Relaxed crystal structures

AgAlS2 (I-42d), relaxed in PBE:
{"group": "I-42d", "cell": {"a": 5.743, "c": 10.509}, "sites": [["Ag", "4a", 0, 0, 0], ["Al", "4b", 0, 0, 0.5], ["S", "8d", 0.2935, 0.25, 0.125]]}

AgCu3TiS4 (P-43m), relaxed in PBE:
{"group": "P-43m", "cell": {"a": 5.563}, "sites": [["Ti", "1a", 0, 0, 0], ["Ag", "1b", 0.5, 0.5, 0.5], ["Cu", "3d", 0.5, 0, 0], ["S", "4e", 0.2366, 0.2366, 0.2366]]}

Ag2GaBS4 (I-4), relaxed in PBE:
{"group": "I-4", "cell": {"a": 5.617, "c": 9.735}, "sites": [["Ag", "2a", 0, 0, 0], ["Ag", "2c", 0, 0.5, 0.25], ["B", "2b", 0, 0, 0.5], ["Ga", "2d", 0, 0.5, 0.75], ["S", "8g", 0.3131, 0.2818, 0.112]]}

AgCu3SiS4 (P-43m), relaxed in PBE:
{"group": "P-43m", "cell": {"a": 5.436}, "sites": [["Ag", "1a", 0, 0, 0], ["Si", "1b", 0.5, 0.5, 0.5], ["Cu", "3d", 0.5, 0, 0], ["S", "4e", 0.2703, 0.2703, 0.2703]]}

AgCuB2S4 (I-4), relaxed in PBE:
{"group": "I-4", "cell": {"a": 5.241, "c": 8.949}, "sites": [["Ag", "2a", 0, 0, 0], ["Cu", "2c", 0, 0.5, 0.25], ["B", "2b", 0, 0, 0.5], ["B", "2d", 0, 0.5, 0.75], ["S", "8g", 0.322, 0.2612, 0.1311]]}
